Relaxed point defects in Nd2MgZrO6 (P21/c)

Each is one defect in a periodic cell, named by the atoms that it adds and removes. Nearby atoms may have rearranged, and its site needn't be the most stable one. Unless it was free, the lattice is the bulk crystal's, which may come from another functional.

One O vacancy (Mg8Nd16O47Zr8, charge +2), loosely relaxed in r2SCAN:
79
Lattice="-11.1418 0 -0.0514 -5.5366 5.787 7.9847 5.5366 5.787 -7.9847" pbc="T T T"
Nd -2.513 5.425 -5.969
Nd 2.834 5.476 -6.012
O 0.533 5.989 -6
O -6.674 4.167 -4.608
O -7.136 6.974 -4.619
O -1.133 4.078 -4.5
O -1.652 6.93 -4.399
Mg 2.77 2.902 -3.999
Zr 0.041 5.776 -3.99
Mg -2.8 8.662 -4.035
Zr -5.671 5.792 -3.805
O -3.937 4.693 -3.658
O -4.501 7.485 -3.675
O 1.697 4.623 -3.531
O 1.161 7.476 -3.52
O -7.783 2.651 -2.025
O -2.174 2.674 -2.009
Nd -5.496 3.131 -1.956
Nd 0.109 3.182 -1.988
O -6.254 5.537 -1.971
O -0.549 5.542 -1.994
Nd -2.813 6.084 -2.041
O -2.221 8.437 -2.025
O -7.748 8.452 -2.03
Nd -5.47 9.031 -2.041
Nd 0.062 8.978 -2.036
Nd -8.568 6.11 -1.934
O -9.501 4.57 -0.454
O -3.913 4.584 -0.522
O -10.048 7.526 -0.486
O -4.471 7.523 -0.487
O -9.525 10.419 -0.491
O -3.903 10.4 -0.506
O -10.037 1.662 -0.422
O -4.417 1.702 -0.449
Zr -8.356 2.849 -0.008
Zr -2.769 2.896 -0.014
Mg -5.57 5.777 -0.007
Mg -0.019 5.778 0.025
Zr -8.371 8.695 -0.042
Zr -2.799 8.684 -0.022
O -7.205 1.164 0.443
O -6.681 4.021 0.407
O -7.276 6.964 0.433
O -1.673 6.971 0.435
O -6.697 9.86 0.448
O -1.11 9.891 0.445
O -1.552 1.206 0.528
O -1.138 4.095 0.473
Nd -11.244 8.337 1.914
O -8.986 8.98 1.949
Nd -5.632 2.579 1.977
Nd -11.261 2.705 1.993
O -8.95 3.061 1.972
O -3.359 3.115 1.982
Nd -8.259 5.437 1.972
Nd -2.697 5.495 2
O -10.537 5.994 1.956
O -4.974 5.999 1.958
Nd -5.636 8.335 1.964
O -3.372 8.908 1.975
O -12.287 4.119 3.493
O -6.676 4.053 3.496
O -7.244 6.95 3.505
O -12.789 6.992 3.488
Mg -13.907 2.903 3.949
Zr -11.137 5.823 3.946
Zr -5.565 5.785 3.949
Mg -8.355 8.684 3.956
O -9.479 4.614 4.37
O -3.909 4.612 4.439
O -10.006 7.519 4.441
O -4.435 7.489 4.454
O -6.215 5.534 5.914
Nd -13.981 6.08 5.928
Nd -8.472 6.109 5.898
O -11.699 5.581 5.954
Mg -5.63 5.796 7.756
Mg -11.083 5.783 7.949

One O vacancy (Mg8Nd16O47Zr8, charge +1, atomic moments summing to 0.4 μB), loosely relaxed in r2SCAN:
79
Lattice="-11.1418 0 -0.0514 -5.5366 5.787 7.9847 5.5366 5.787 -7.9847" pbc="T T T"
Nd -2.657 5.452 -5.974
Nd 2.849 5.467 -6.003
O 0.565 6.005 -5.999
O -6.701 4.119 -4.558
O -7.193 6.966 -4.563
O -1.144 4.081 -4.496
O -1.674 6.933 -4.422
Zr 0.015 5.777 -4.002
Zr -5.625 5.793 -3.92
O -3.919 4.656 -3.609
O -4.49 7.504 -3.615
O 1.671 4.614 -3.532
O 1.139 7.484 -3.524
O -7.774 2.656 -2.029
O -2.18 2.673 -2.01
Nd -5.492 3.171 -1.989
Nd 0.1 3.2 -1.989
O -0.573 5.55 -1.998
O -6.208 5.551 -2.018
Nd -8.52 6.11 -1.988
Nd -2.833 6.097 -2.032
O -2.212 8.445 -2.02
O -7.753 8.453 -2.037
Nd -5.479 9.025 -2.031
Nd 0.066 8.984 -2.029
O -10.036 1.694 -0.452
O -4.443 1.723 -0.453
O -9.481 4.595 -0.472
O -3.903 4.6 -0.509
O -10.042 7.525 -0.494
O -4.477 7.527 -0.477
O -9.508 10.404 -0.508
O -3.907 10.401 -0.497
Zr -8.354 2.867 -0.021
Zr -2.772 2.894 -0.014
Mg -11.152 5.782 -0.033
Mg -5.568 5.783 -0.02
Zr -8.363 8.689 -0.042
Zr -2.8 8.677 -0.02
Mg -5.564 11.571 -0.024
O -6.676 4.031 0.399
O -7.263 6.955 0.421
O -1.677 6.962 0.444
O -6.702 9.857 0.436
O -1.115 9.861 0.435
O -7.226 1.167 0.453
O -1.613 1.183 0.486
O -1.12 4.069 0.463
Nd -11.232 8.356 1.932
Nd -11.238 2.615 1.971
Nd -5.639 2.577 1.975
O -8.945 3.093 1.967
O -3.367 3.119 1.979
Nd -8.257 5.456 1.973
Nd -2.693 5.479 2.003
O -10.533 6.014 1.956
O -4.967 6.006 1.965
Nd -5.653 8.345 1.962
O -8.964 8.932 1.953
O -3.381 8.906 1.977
O -12.257 4.092 3.484
O -6.672 4.058 3.5
O -7.233 6.948 3.517
O -12.794 6.97 3.496
Mg -13.905 2.898 3.941
Zr -11.13 5.808 3.947
Mg -8.337 2.886 3.957
Zr -5.558 5.782 3.959
Mg -8.345 8.679 3.962
Mg -2.77 8.682 3.987
O -9.462 4.627 4.384
O -3.889 4.62 4.432
O -10.002 7.512 4.441
O -4.437 7.494 4.456
O -6.182 5.547 5.944
Nd -13.989 6.093 5.926
Nd -8.451 6.111 5.93
O -11.71 5.575 5.953
Mg -5.592 5.788 7.844

One Nd vacancy (Mg8Nd15O48Zr8, charge -3), loosely relaxed in r2SCAN:
79
Lattice="-11.1418 0 -0.0514 -5.5366 5.787 7.9847 5.5366 5.787 -7.9847" pbc="T T T"
Nd -2.733 5.412 -6.011
Nd 2.844 5.442 -5.983
O -4.992 6.008 -6.029
O 0.574 5.977 -6.012
O -7.215 7.033 -4.657
O -6.738 4.087 -4.501
O -1.177 4.09 -4.492
O -1.729 6.896 -4.447
Mg -8.378 2.886 -4.029
Mg -2.804 2.911 -4.026
Zr -5.697 5.823 -3.985
Mg 2.76 8.607 -3.982
Mg -2.793 8.659 -4.024
Zr 0.057 5.794 -3.927
O 1.528 4.482 -3.653
O -3.92 4.633 -3.681
O 0.929 7.656 -3.733
O -4.5 7.556 -3.593
Nd -2.975 6.097 -2.089
O -7.787 8.615 -2.07
O -7.738 2.602 -2.039
O -2.181 2.686 -2.012
Nd -5.514 3.26 -2.017
Nd 0.143 3.258 -1.978
O -5.875 5.582 -2.016
O -0.662 5.573 -1.992
O -2.178 8.44 -2.018
Nd -5.523 9.014 -2.029
Nd 0.112 8.988 -2.007
O -10.006 1.686 -0.504
O -4.466 1.742 -0.482
O -4.46 7.547 -0.486
O -9.471 10.377 -0.484
O -3.889 10.403 -0.491
O -9.605 4.47 -0.384
O -3.845 4.631 -0.437
O -10.192 7.649 -0.337
Zr -8.351 2.934 -0.073
Mg -11.109 5.801 -0.082
Zr -8.352 8.527 -0.131
Zr -2.783 2.894 -0.005
Mg -5.577 5.813 -0.032
Zr -2.775 8.652 -0.013
Mg -11.127 11.555 -0.038
Mg -5.576 11.566 -0.019
O -7.242 1.147 0.432
O -1.684 1.147 0.409
O -6.657 4.056 0.401
O -6.682 9.801 0.371
O -1.138 4.047 0.481
O -1.683 6.95 0.479
O -1.139 9.858 0.464
O -7.162 7 0.563
Nd -11.165 2.569 1.927
Nd -11.172 8.375 1.912
O -8.91 8.86 1.934
Nd -5.683 2.51 2.007
O -8.872 3.088 1.978
O -3.405 3.115 1.97
Nd -8.237 5.446 1.974
Nd -2.678 5.437 1.996
O -10.502 6.021 1.966
O -4.942 6.038 1.995
Nd -5.674 8.418 1.994
O -3.376 8.876 1.964
O -12.221 4.09 3.462
O -6.684 4.089 3.492
O -12.778 6.953 3.482
O -7.231 6.942 3.568
Zr -11.116 5.803 3.946
Zr -5.536 5.791 3.976
O -9.427 4.647 4.394
O -3.868 4.641 4.415
O -10.007 7.531 4.436
O -4.412 7.46 4.505
O -11.679 5.577 5.95
O -6.149 5.518 5.979
Nd -13.981 6.044 5.988
Nd -8.41 6.129 5.958

One Nd vacancy (Mg8Nd15O48Zr8, charge -2, atomic moments summing to 0.8 μB), loosely relaxed in r2SCAN:
79
Lattice="-11.1418 0 -0.0514 -5.5366 5.787 7.9847 5.5366 5.787 -7.9847" pbc="T T T"
Nd -2.741 5.373 -5.982
Nd 2.847 5.454 -5.993
O -4.989 5.998 -6.032
O 0.583 5.982 -5.995
O -7.214 7.02 -4.637
O -6.733 4.08 -4.477
O -1.146 4.066 -4.463
O -1.731 6.915 -4.467
Mg -8.382 2.886 -4.016
Zr -5.685 5.816 -3.982
Mg -8.378 8.6 -4.02
Zr 0.045 5.818 -3.917
O -3.9 4.631 -3.692
O 0.923 7.674 -3.737
O 1.518 4.489 -3.568
O -4.498 7.564 -3.61
Nd -2.988 6.114 -2.091
O -7.777 8.655 -2.068
O -7.734 2.588 -2.02
O -2.209 2.666 -2.025
Nd -5.489 3.242 -2.028
Nd 0.094 3.221 -2.009
O -5.843 5.569 -2.011
O -0.687 5.581 -1.994
O -2.193 8.452 -2.014
Nd -5.509 9.021 -2.024
Nd 0.09 8.993 -2
O -10.016 1.724 -0.486
O -4.468 7.553 -0.474
O -9.468 10.391 -0.486
O -3.888 10.415 -0.479
O -4.466 1.757 -0.449
O -9.604 4.533 -0.422
O -3.816 4.644 -0.416
O -10.194 7.655 -0.346
Zr -8.35 8.532 -0.135
Zr -8.282 2.802 -0.04
Zr -2.767 2.894 -0.02
Mg -5.574 5.805 -0.028
Mg -0.03 5.864 -0.048
Zr -2.784 8.664 -0.009
Mg -11.13 11.552 -0.038
Mg -5.562 11.553 -0.008
O -1.679 1.147 0.412
O -6.67 4.035 0.392
O -1.055 4.032 0.419
O -6.685 9.811 0.383
O -7.227 1.136 0.464
O -7.167 6.99 0.54
O -1.696 6.961 0.492
O -1.138 9.852 0.465
Nd -11.211 2.54 1.932
O -8.946 3.149 1.919
O -10.514 6.022 1.943
Nd -11.176 8.387 1.926
O -8.906 8.847 1.942
Nd -5.617 2.53 2.019
O -3.347 3.115 1.971
Nd -2.69 5.449 2.003
Nd -8.236 5.467 1.972
O -4.95 6.023 1.991
Nd -5.681 8.401 1.972
O -3.387 8.899 1.983
O -12.233 4.093 3.465
O -6.7 4.088 3.467
O -12.785 6.957 3.486
O -7.231 6.936 3.563
Zr -11.117 5.799 3.929
Mg -8.338 2.892 3.954
Zr -5.546 5.785 3.972
Mg -8.339 8.678 3.958
O -9.428 4.649 4.387
O -3.88 4.624 4.399
O -10.007 7.523 4.418
O -4.413 7.449 4.495
O -11.669 5.584 5.949
Nd -13.973 5.997 5.941
O -6.149 5.529 5.977
Nd -8.414 6.112 5.959

One Mg vacancy (Mg7Nd16O48Zr8, charge -1, atomic moments summing to 0.9 μB), loosely relaxed in r2SCAN:
79
Lattice="-11.1418 0 -0.0514 -5.5366 5.787 7.9847 5.5366 5.787 -7.9847" pbc="T T T"
Mg -0.038 5.786 -8.008
Nd 2.934 5.417 -6.046
Nd -2.743 5.461 -6.042
O 0.623 6.019 -6.003
O -4.932 6.036 -5.903
O -6.697 4.064 -4.505
O -1.136 4.084 -4.461
O -7.274 6.938 -4.514
O -1.692 6.944 -4.482
Mg -2.806 2.895 -4.017
Mg 2.766 2.893 -3.992
Zr -5.605 5.799 -3.997
Zr 0.004 5.811 -4.017
O -3.938 4.608 -3.547
O 1.648 4.617 -3.549
O -4.439 7.476 -3.483
O 1.082 7.529 -3.482
Nd -8.498 6.11 -2.061
O -7.766 2.7 -2.038
O -2.231 2.675 -2.021
Nd -5.501 3.21 -2.048
Nd 0.049 3.216 -2.006
O -6.226 5.554 -2.011
O -0.577 5.557 -2.009
Nd -2.85 6.103 -2.027
O -7.734 8.41 -2.035
O -2.181 8.455 -2.012
Nd -5.479 9.017 -2.018
Nd 0.093 9.116 -1.84
O -4.53 1.767 -0.46
O -10.026 1.894 -0.485
O -3.937 4.639 -0.519
O -9.435 4.685 -0.455
O -4.486 7.51 -0.48
O -9.316 10.35 -0.514
O -3.891 10.399 -0.477
O -10.019 7.533 -0.429
Zr -8.349 2.935 -0.034
Zr -2.848 2.926 -0.032
Mg -5.573 5.788 -0.026
Mg -0.003 5.786 0.001
Zr -8.305 8.647 -0.021
Zr -2.792 8.639 -0.015
O -7.256 1.173 0.429
O -1.13 4.039 0.379
O -6.659 4.067 0.428
O -1.713 6.887 0.406
O -1.12 9.684 0.435
O -6.616 9.802 0.41
O -1.832 1.228 0.467
O -7.208 6.938 0.468
Nd -11.241 2.453 1.797
Nd -11.195 8.358 1.949
Nd -5.67 2.56 1.959
O -8.966 3.12 1.961
O -3.415 3.167 1.983
Nd -8.292 5.472 1.977
Nd -2.651 5.467 2.011
O -10.571 6.015 1.961
O -4.919 6.021 1.959
Nd -5.644 8.359 2.007
O -8.915 8.9 1.971
O -3.379 8.876 1.987
O -12.232 4.047 3.428
O -6.704 4.098 3.433
O -12.792 6.958 3.497
O -7.213 6.967 3.497
Zr -5.545 5.78 3.943
Mg -8.341 2.894 3.967
Mg -2.772 2.895 3.993
Zr -11.151 5.76 3.97
O -9.452 4.632 4.431
O -10.011 7.49 4.41
O -3.877 4.638 4.467
O -4.447 7.508 4.456
O -6.213 5.538 5.852
O -11.769 5.555 5.955
Nd -8.402 6.115 5.992
Nd -14.077 6.162 5.999

One Zr vacancy (Mg8Nd16O48Zr7, charge -4), loosely relaxed in r2SCAN:
79
Lattice="-11.1418 0 -0.0514 -5.5366 5.787 7.9847 5.5366 5.787 -7.9847" pbc="T T T"
Mg -0.034 5.781 -7.973
O -5.116 5.935 -6.185
O 0.667 5.999 -5.986
Nd -3.001 5.466 -5.862
Nd 3.115 5.414 -5.791
O -1.717 6.929 -4.471
O -6.744 3.865 -4.445
O -1.015 3.993 -4.43
O -7.456 7.012 -4.404
Zr -0.016 5.787 -4.004
O -3.719 4.561 -3.655
O 0.978 7.584 -3.581
O -4.432 7.708 -3.615
O 1.681 4.643 -3.538
Nd -5.491 3.493 -2.352
Nd -8.173 6.104 -2.205
Nd -3.15 6.163 -2.214
Nd -5.506 8.951 -2.058
O -2.142 2.609 -1.999
O -7.74 2.67 -2.023
Nd 0.094 3.28 -1.976
O -0.701 5.575 -2.024
O -7.795 8.476 -2.032
O -2.185 8.476 -2.01
Nd 0.076 8.991 -1.966
O -6.055 5.637 -1.876
O -9.989 1.705 -0.591
O -9.438 4.634 -0.555
O -9.485 10.38 -0.55
O -4.49 1.788 -0.516
O -3.813 4.668 -0.466
O -10.036 7.537 -0.475
O -3.936 10.357 -0.539
O -4.473 7.55 -0.435
Zr -8.355 2.894 -0.037
Zr -2.784 2.895 -0.011
Mg -5.538 5.76 0.033
Mg 0 5.794 -0.037
Zr -8.356 8.682 -0.039
Zr -2.785 8.679 -0.013
O -1.757 1.118 0.44
O -6.675 9.823 0.398
O -1.1 9.813 0.412
O -7.273 1.153 0.479
O -1.077 3.998 0.491
O -6.722 4.082 0.515
O -7.228 6.98 0.472
O -1.632 7.006 0.518
O -8.974 3.115 1.949
O -10.573 6.032 1.95
Nd -5.647 8.369 1.942
Nd -5.664 2.509 1.952
O -3.428 3.177 1.975
Nd -2.621 5.44 1.955
Nd -8.297 5.453 1.961
O -4.905 6.029 1.999
Nd -11.205 8.414 1.983
O -8.915 8.882 1.956
O -3.385 8.885 1.985
Nd -11.222 2.288 2.277
O -12.264 4.071 3.549
O -6.657 4.07 3.482
O -7.209 6.939 3.484
O -12.857 6.862 3.566
Mg -8.316 2.949 3.954
Mg -2.849 2.918 3.989
Zr -11.124 5.786 3.955
Zr -5.554 5.788 3.979
Mg -2.791 8.625 4.006
Mg -8.258 8.655 3.971
O -9.392 4.71 4.343
O -9.985 7.502 4.358
O -3.898 4.635 4.476
O -4.449 7.503 4.481
Nd -13.949 6.118 5.948
O -11.675 5.543 5.959
O -6.201 5.546 5.961
Nd -8.487 6.132 6.002
Mg -5.568 5.814 7.927

One Zr vacancy (Mg8Nd16O48Zr7, charge -3, atomic moments summing to 0.8 μB), loosely relaxed in r2SCAN:
79
Lattice="-11.1418 0 -0.0514 -5.5366 5.787 7.9847 5.5366 5.787 -7.9847" pbc="T T T"
Mg -0.031 5.784 -7.976
O -5.111 5.94 -6.17
O 0.662 6.002 -5.986
Nd -2.941 5.468 -5.875
Nd 3.083 5.402 -5.807
O -1.708 6.935 -4.47
O -6.739 3.868 -4.445
O -1.042 4.009 -4.44
O -7.442 7.003 -4.4
Zr -0.016 5.786 -4.003
O -3.735 4.57 -3.663
O 1.006 7.567 -3.572
O -4.436 7.706 -3.616
O 1.674 4.637 -3.54
Nd -5.489 3.446 -2.32
Nd -8.227 6.101 -2.189
Nd -3.123 6.173 -2.203
Nd -5.503 8.967 -2.059
O -2.155 2.62 -2.004
O -7.749 2.67 -2.024
Nd 0.087 3.271 -1.971
O -0.697 5.572 -2.023
O -7.794 8.468 -2.031
O -2.182 8.477 -2.011
Nd 0.081 8.989 -1.971
O -6.062 5.632 -1.889
O -9.442 4.628 -0.555
O -10 1.696 -0.55
O -4.496 1.795 -0.516
O -3.818 4.667 -0.475
O -10.035 7.533 -0.474
O -9.487 10.383 -0.539
O -3.933 10.36 -0.534
O -4.469 7.546 -0.45
Zr -8.354 2.894 -0.038
Zr -2.785 2.895 -0.012
Mg -5.526 5.774 0.036
Mg -0.002 5.79 -0.033
Zr -8.357 8.68 -0.039
Zr -2.785 8.68 -0.013
O -6.677 9.828 0.397
O -1.103 9.816 0.426
O -1.752 1.121 0.451
O -7.269 1.158 0.48
O -1.072 3.991 0.491
O -6.712 4.091 0.477
O -7.225 6.978 0.462
O -1.637 7.001 0.511
Nd -5.656 2.517 1.946
O -8.963 3.117 1.947
Nd -5.652 8.372 1.947
O -3.415 3.167 1.98
Nd -2.626 5.443 1.956
Nd -8.295 5.462 1.96
O -10.571 6.025 1.95
O -4.905 6.033 1.998
Nd -11.207 8.394 1.98
O -8.918 8.891 1.954
O -3.389 8.883 1.986
Nd -11.223 2.341 2.25
O -12.258 4.067 3.55
O -6.656 4.073 3.468
O -7.21 6.94 3.483
O -12.854 6.866 3.563
Mg -2.839 2.925 3.999
Mg -8.309 2.952 3.956
Zr -11.123 5.786 3.955
Zr -5.554 5.787 3.98
Mg -8.268 8.648 3.961
Mg -2.798 8.622 4.004
O -9.394 4.708 4.346
O -9.991 7.508 4.359
O -3.897 4.635 4.477
O -4.45 7.5 4.493
O -11.677 5.55 5.958
O -6.201 5.541 5.962
Nd -13.953 6.112 5.95
Nd -8.481 6.129 6.002
Mg -5.581 5.799 7.925

One interstitial O atom (Mg8Nd16O49Zr8, charge -2), loosely relaxed in r2SCAN:
81
Lattice="-11.1418 0 -0.0514 -5.5366 5.787 7.9847 5.5366 5.787 -7.9847" pbc="T T T"
Nd -2.685 5.593 -6.053
Nd 2.936 5.45 -5.973
O -5.061 5.985 -6.001
O 0.699 6.016 -5.964
O -1.089 4.066 -4.511
O -7.239 6.939 -4.465
O -6.692 4.021 -4.445
O -1.665 6.947 -4.351
Mg -2.795 2.928 -4.04
Zr -5.563 5.774 -4.008
Zr 0.022 5.78 -4.047
Mg -8.35 8.638 -4.04
Mg -2.834 8.662 -4.002
O -3.893 4.634 -3.556
O 1.691 4.611 -3.52
O -4.468 7.473 -3.493
O 1.143 7.484 -3.53
Nd 0.126 3.275 -2.057
O -7.694 8.464 -2.056
Nd 0.013 8.904 -2.056
O -7.855 2.538 -2.001
O -2.145 2.696 -2.039
Nd -5.581 3.169 -1.973
O -6.186 5.514 -2.017
O -0.581 5.583 -2.005
Nd -8.453 6.081 -1.991
Nd -2.856 6.086 -2.013
O -2.289 8.445 -1.975
Nd -5.446 9.036 -1.98
O -9.676 10.059 -0.826
O -4.38 1.735 -0.548
O -3.943 4.589 -0.494
O -10.02 7.43 -0.514
O -9.387 4.642 -0.432
O -4.493 7.529 -0.394
O -3.889 10.404 -0.439
O -10.544 2.252 -0.24
Mg -10.985 0.089 -0.104
O -8.897 0.615 -0.125
Zr -8.412 8.684 -0.079
Mg -5.499 0.065 0.035
Zr -8.43 2.638 0.013
Zr -2.747 2.907 -0.039
Mg -11.12 5.768 -0.025
Mg -5.595 5.752 -0.038
Zr -2.783 8.676 0.031
O -1.753 1.129 0.427
O -6.729 4.04 0.419
O -7.253 6.957 0.39
O -6.713 9.877 0.371
O -1.232 4.206 0.517
O -1.652 6.99 0.487
O -1.129 9.831 0.492
O -6.832 1.398 0.733
Nd -11.289 2.583 1.939
Nd -8.234 5.365 1.856
Nd -5.702 8.328 1.914
O -8.964 8.996 1.912
Nd -5.576 2.694 2.035
O -8.98 3.021 2.018
O -3.274 3.089 1.975
Nd -2.71 5.457 2.015
O -10.498 6.02 1.963
O -5.022 5.953 1.963
Nd -11.208 8.372 1.961
O -3.407 8.874 2.018
O -12.777 6.937 3.508
O -7.251 6.961 3.454
O -12.276 4.135 3.554
O -6.737 4.068 3.553
Zr -11.058 5.796 3.94
Zr -5.611 5.802 3.99
Mg -2.78 8.64 4.008
O -3.964 4.548 4.278
O -9.455 4.605 4.437
O -10.004 7.546 4.416
O -4.435 7.457 4.434
Nd -13.899 5.879 5.773
O -11.612 5.614 5.976
O -6.158 5.586 5.976
Nd -8.429 6.123 5.999

One interstitial O atom (Mg8Nd16O49Zr8, charge -1, atomic moments summing to 0.9 μB), loosely relaxed in r2SCAN:
81
Lattice="-11.1418 0 -0.0514 -5.5366 5.787 7.9847 5.5366 5.787 -7.9847" pbc="T T T"
Nd 2.909 5.439 -5.962
Nd -2.704 5.57 -6.001
O -5.064 5.96 -6.008
O 0.677 6.016 -5.967
O -1.089 4.061 -4.482
O -7.248 6.933 -4.459
O -6.694 4.019 -4.448
O -1.673 6.941 -4.371
Mg -2.797 2.914 -4.034
Zr -5.577 5.766 -4.002
Zr 0.022 5.787 -4.035
Mg -8.352 8.647 -4.04
Mg -2.822 8.67 -4.007
O -3.891 4.635 -3.57
O 1.685 4.615 -3.526
O -4.475 7.482 -3.532
O 1.131 7.497 -3.535
Nd 0.1 3.28 -2.08
O -7.826 2.563 -2.004
O -2.157 2.686 -2.034
Nd -5.546 3.168 -1.988
O -6.183 5.518 -2.014
O -0.585 5.585 -2.006
Nd -8.451 6.095 -2.005
Nd -2.861 6.092 -2.019
O -2.266 8.444 -1.985
O -7.716 8.466 -2.048
Nd 0.032 8.934 -2.034
Nd -5.457 9.017 -2
O -9.64 10.153 -0.759
O -4.388 1.728 -0.535
O -9.41 4.627 -0.458
O -3.92 4.595 -0.485
O -10.019 7.457 -0.512
O -3.9 10.391 -0.45
O -4.49 7.525 -0.418
O -10.494 2.105 -0.287
O -8.934 0.796 -0.065
Zr -8.402 8.696 -0.064
Mg -5.503 0.039 0.023
Zr -8.383 2.769 0.002
Zr -2.75 2.894 -0.032
Mg -11.12 5.77 -0.034
Mg -5.584 5.764 -0.032
Zr -2.791 8.665 0.019
O -1.756 1.114 0.439
O -6.716 4.051 0.431
O -7.252 6.966 0.402
O -6.731 9.899 0.394
O -1.16 4.127 0.485
O -1.658 6.967 0.475
O -1.128 9.821 0.48
O -6.876 1.346 0.673
Nd -8.232 5.411 1.905
Nd -5.692 8.339 1.923
O -8.96 8.983 1.932
Nd -11.274 2.558 1.963
Nd -5.584 2.658 2.017
O -8.976 3.061 2.003
O -3.291 3.095 1.977
Nd -2.703 5.447 2
O -10.504 6.021 1.957
O -4.998 5.976 1.969
Nd -11.209 8.361 1.963
O -3.397 8.873 2.013
O -12.257 4.106 3.537
O -6.715 4.067 3.536
O -12.792 6.917 3.517
O -7.236 6.964 3.47
Zr -11.069 5.788 3.934
Zr -5.595 5.798 3.984
Mg -13.916 8.644 3.958
O -3.934 4.572 4.306
O -9.447 4.61 4.425
O -10.005 7.533 4.413
O -4.426 7.461 4.459
Nd -13.901 5.929 5.767
O -11.634 5.593 5.964
O -6.166 5.564 5.97
Nd -8.431 6.115 5.99
Mg -16.648 5.783 7.911

One interstitial Nd atom (Mg8Nd17O48Zr8, charge +3), loosely relaxed in r2SCAN:
81
Lattice="-11.1418 0 -0.0514 -5.5366 5.787 7.9847 5.5366 5.787 -7.9847" pbc="T T T"
Nd 2.716 5.3 -5.994
Nd -2.73 5.449 -6.031
O -5.112 5.717 -6.044
O 0.512 5.944 -6.036
O -1.193 4.096 -4.524
O -7.342 6.822 -4.478
O -1.704 6.963 -4.497
O -6.771 4.013 -4.444
Mg -2.789 2.883 -3.987
Zr -5.615 5.641 -3.966
Zr -0.059 5.775 -4.049
O -4.517 7.421 -3.671
O -3.964 4.538 -3.569
O 1.619 4.616 -3.594
O 1.078 7.519 -3.626
O -0.733 5.505 -2.12
Nd -8.452 6.131 -2.135
Nd -2.971 6.103 -2.139
O -2.188 8.415 -2.05
O -7.725 8.469 -2.115
Nd -5.453 8.972 -2.087
Nd 0.072 9.035 -2.117
O -2.152 2.621 -1.967
O -7.821 2.69 -1.996
Nd 0.08 3.2 -1.961
O -6.188 5.558 -2.012
Nd -5.544 3.229 -1.889
O -9.996 7.551 -0.673
O -4.4 7.461 -0.569
O -9.476 10.385 -0.552
O -3.908 4.621 -0.492
O -9.557 4.68 -0.478
Mg -0.116 6.111 -0.457
O -4.51 1.757 -0.355
O -3.898 10.343 -0.436
O -10.098 1.75 -0.332
Zr -2.851 2.924 -0.055
Mg -5.52 5.836 -0.083
Zr -2.761 8.613 -0.055
Zr -8.341 8.695 -0.089
Mg -0.002 11.448 -0.06
Zr -8.319 2.847 -0.02
Mg -5.58 11.55 -0.011
O -1.125 9.796 0.327
O -1.788 1.027 0.415
O -7.271 1.162 0.394
O -6.644 4.037 0.404
O -1.109 4.002 0.359
O -7.146 7.03 0.365
O -6.701 9.866 0.373
O -1.561 6.938 0.547
Nd -10.553 4.518 1.665
Nd -11.589 1.997 1.893
Nd -11.187 8.536 1.927
Nd -5.667 8.462 1.937
O -8.89 8.944 1.909
Nd -5.585 2.541 1.997
O -8.863 3.14 1.977
O -3.274 3.118 1.985
Nd -2.77 5.525 2.049
Nd -7.765 5.58 1.996
O -5.082 6.023 1.974
O -3.355 8.778 1.968
O -10.096 6.493 2.225
O -12.137 4.135 3.314
O -12.754 6.945 3.538
O -6.594 4.101 3.557
O -7.116 7.048 3.586
Mg -13.897 2.932 3.927
Mg -8.332 2.9 3.94
Zr -5.459 5.871 4.046
Mg -13.908 8.65 3.971
Zr -11.078 6.019 4.201
O -9.507 4.622 4.404
O -3.796 4.682 4.366
O -4.352 7.502 4.527
O -9.923 7.544 4.703
O -11.725 5.563 6.025
O -6.08 5.59 5.979
Nd -13.99 6.097 5.986
Nd -8.352 6.059 6.051

One interstitial Nd atom (Mg8Nd17O48Zr8, charge +2, atomic moments summing to 0.9 μB), loosely relaxed in r2SCAN:
81
Lattice="-11.1418 0 -0.0514 -5.5366 5.787 7.9847 5.5366 5.787 -7.9847" pbc="T T T"
O -5.219 5.884 -6.055
Nd 2.722 5.263 -5.973
Nd -2.787 5.524 -6.013
O 0.551 5.995 -6.006
O -1.173 4.117 -4.508
O -6.71 4.007 -4.448
O -1.715 6.897 -4.381
O -7.504 6.751 -4.263
Mg -2.779 2.927 -4.029
Zr -5.603 5.759 -3.997
Zr -0.019 5.772 -3.996
Mg -2.675 8.696 -3.99
Mg 2.671 8.744 -3.892
O -4.511 7.539 -3.733
O -3.932 4.64 -3.601
O 1.029 7.553 -3.551
O 1.64 4.59 -3.538
Nd -8.46 6.145 -2.064
Nd -2.842 6.134 -2.116
O -7.767 8.512 -2.059
Nd -5.484 8.994 -2.125
O -7.732 2.648 -2.049
O -2.169 2.687 -2.043
Nd -5.504 3.281 -2.047
O -0.575 5.542 -1.99
O -6.183 5.603 -2.033
O -2.204 8.477 -2.049
Nd 0.05 9.053 -2.018
Nd 0.109 3.206 -1.898
O -4.436 7.501 -0.61
O -4.526 1.785 -0.502
O -3.859 4.682 -0.531
O -10.01 7.565 -0.548
O -9.49 10.431 -0.487
O -3.932 10.359 -0.509
O -10.029 1.822 -0.295
O -9.434 4.631 -0.31
Zr -2.895 2.957 -0.164
Zr -8.19 2.864 -0.08
Mg -5.496 5.847 -0.104
Mg -0.021 5.966 -0.111
Zr -2.81 8.633 -0.065
Zr -8.349 8.732 -0.062
Mg -0.028 11.532 -0.036
Mg -5.563 11.563 -0.038
O -1.946 0.965 0.213
O -6.51 4.058 0.28
O -7.231 1.102 0.363
O -1.09 3.992 0.448
O -1.692 6.935 0.422
O -7.154 7.045 0.361
O -1.135 9.79 0.357
O -6.705 9.887 0.407
Nd -12.165 2.002 1.931
Nd -10.3 3.962 1.895
Nd -7.854 5.584 1.948
Nd -11.201 8.467 1.909
O -8.916 8.942 1.945
Nd -5.678 2.554 2.007
O -3.28 3.034 1.966
O -8.264 3.064 1.993
Nd -2.699 5.471 1.99
O -5.011 6.034 1.966
O -10.489 6.175 1.951
Nd -5.69 8.448 1.954
O -3.389 8.815 1.973
O -12.203 4.077 3.41
O -12.81 6.953 3.478
O -6.511 4.106 3.643
O -7.133 7.04 3.553
Zr -5.448 5.869 4.027
Mg -13.903 8.646 3.974
Zr -11.144 5.97 4.052
O -9.472 4.625 4.203
O -3.788 4.698 4.411
O -9.954 7.542 4.462
O -4.354 7.517 4.581
O -11.691 5.559 5.949
O -6.087 5.627 5.99
Nd -13.971 6.084 5.999
Nd -8.378 6.09 5.975
